Relaxed structures from a DFT study of the aqueous cleavage of the Hf-N bond of Hf(OH)3-NHHf(OH)3 (a cluster model of the oxidised surface of a nitride of Hf) by H3PO4; 3 further explicit waters

They can include metastable forms and fragments. Learned potentials proposed many of the starting structures.

The reactants' complex (16 H, 2 Hf, 1 N, 13 O and 1 P atoms, singlet), relaxed in B3LYP-D4 in a continuum of water:
33
pbc="F F F"
O -0.456 -2.246 2.268
Hf -0.441 -0.238 2.146
O -0.643 0.215 4.075
O -0.069 1.95 1.813
N 1.54 -0.434 1.115
Hf 1.488 -1.095 -1.061
O 0.022 -0.6 -2.379
O 0.556 -2.703 -0.318
O 2.102 1.032 -1.356
O -1.424 4.105 -1.963
P -1.029 2.742 -1.506
O -2.244 2.119 -0.685
O -0.823 1.825 -2.792
O 0.232 2.632 -0.643
O -1.889 -0.02 0.775
O -2.079 -2.097 -1.063
O 3.133 -1.812 -1.902
H -0.247 -2.831 3.008
H -1.213 0.882 4.484
H 0.072 2.277 0.86
H 2.09 0.426 1.207
H -0.823 -1.076 -2.274
H 0.253 -2.783 0.613
H 1.394 1.722 -1.092
H 0.522 2.45 2.396
H -2.053 1.294 -0.129
H -0.466 0.892 -2.613
H 2.951 1.336 -0.996
H -2.084 -0.774 0.169
H -2.733 -2.808 -1.132
H -1.228 -2.529 -0.821
H 3.521 -2.694 -1.818
H 2.069 -1.158 1.615

The products' complex (16 H, 2 Hf, 1 N, 13 O and 1 P atoms, singlet), relaxed in B3LYP-D4 in a continuum of water:
33
pbc="F F F"
O 1.414 -3.077 2.073
Hf 0.268 -1.562 1.481
O 1.501 -0.699 0.102
O 0.492 -0.275 2.992
N -1.502 -2.66 2.647
Hf 0.247 2.629 -0.769
O 1.574 2.744 -2.666
O 1.915 2.077 0.216
O 0.083 4.599 -0.917
O -1.665 -0.999 -1.761
P -0.732 -0.12 -2.598
O -1.021 -0.071 -4.065
O 0.767 -0.653 -2.409
O -0.741 1.32 -1.96
O -0.597 -2.787 -0.231
O -1.498 -0.332 0.818
O -0.993 2.249 0.797
H 1.302 -3.915 2.54
H 1.763 0.242 0.216
H -0.984 2.742 1.63
H -1.252 -2.861 3.62
H 1.813 1.888 -3.061
H 2.792 2.324 -0.114
H -0.378 5.119 -1.591
H 0.123 0.617 3.048
H -1.339 0.659 0.894
H 1.059 -0.707 -1.438
H 0.019 -3.399 -0.663
H -1.006 -2.207 -0.954
H -1.753 -3.557 2.222
H -1.71 -0.489 -0.145
H 2.395 3.263 -2.631
H -2.359 -2.102 2.676

An intermediate (16 H, 2 Hf, 1 N, 13 O and 1 P atoms, singlet), relaxed in B3LYP-D4 in a continuum of water:
33
pbc="F F F"
O 2.781 -0.247 -1.146
Hf 2.135 -1.533 0.291
O 1.148 -2.621 -1.114
O 2.593 0.22 1.6
N 0.218 -1.485 1.42
Hf -1.634 -0.445 0.623
O -2.453 -0.143 2.42
O -3.192 0.693 -0.5
O -0.772 -0.746 -1.508
O 1.711 2.423 0.658
P 0.463 2.266 -0.191
O -0.532 1.296 0.515
O 0.877 1.515 -1.564
O -0.234 3.542 -0.592
O 3.372 -2.798 1.143
O -2.721 3.079 -1.424
O -2.564 -2.174 0.228
H 3.615 0.232 -1.024
H 0.778 -3.501 -0.95
H 2.252 1.132 1.259
H -0.062 -2.458 1.591
H -2.308 0.604 3.016
H -3.802 0.229 -1.093
H -2.708 3.095 -2.393
H 2.433 0.187 2.556
H 4.339 -2.835 1.151
H -3.016 1.614 -0.89
H -0.242 0.043 -1.761
H -1.783 3.294 -1.143
H -0.139 -1.512 -1.544
H 1.65 0.877 -1.442
H -2.591 -2.756 -0.542
H 0.389 -1.087 2.35

An intermediate (16 H, 2 Hf, 1 N, 13 O and 1 P atoms, singlet), relaxed in B3LYP-D4 in a continuum of water:
33
pbc="F F F"
O -1.357 -2.188 1.279
Hf -0.812 -0.342 2.028
O -0.985 -0.328 3.996
O 0.161 1.473 1.571
N 1.189 -1.149 1.326
Hf 1.755 -1.016 -0.839
O 3.318 0.159 -0.588
O 1.463 -0.738 -3.029
O -0.303 -1.93 -1.098
O -1.116 2.851 -1.54
P -0.74 1.447 -1.877
O -1.902 0.414 -1.511
O -0.286 1.121 -3.273
O 0.487 0.972 -0.897
O -2.424 0.467 1.04
O -1.816 3.358 1.106
O 2.706 -2.726 -1.008
H -2.3 -2.41 1.239
H -1.384 -0.983 4.586
H 0.393 1.311 0.086
H 1.936 -0.679 1.849
H 3.416 1.114 -0.485
H 2.265 -0.59 -3.555
H -0.739 -2.179 -0.218
H 1.003 1.685 2.003
H -2.166 0.427 -0.522
H 0.794 -0.005 -3.268
H -0.956 -1.32 -1.502
H -2.545 1.43 1.163
H -1.674 3.286 0.135
H -1.062 2.829 1.45
H 2.438 -3.625 -1.241
H 1.245 -2.137 1.597

A reactant or product on its own (5 H, 1 Hf, 7 O and 1 P atoms, singlet), relaxed in B3LYP-D4 in a continuum of water:
14
pbc="F F F"
O -3.319 -0.354 -0.354
P -1.893 -0.656 -0.587
O -1.746 -1.24 -2.064
O -1.351 -1.782 0.392
O -0.911 0.536 -0.469
Hf 0.911 0.949 0.373
O 1.097 -0.859 1.19
O 2.292 1.291 -0.984
O 0.806 2.375 1.725
H -0.84 -1.48 -2.325
H -0.433 -1.611 0.748
H 1.293 -1.038 2.122
H 2.786 0.666 -1.533
H 1.308 3.202 1.766
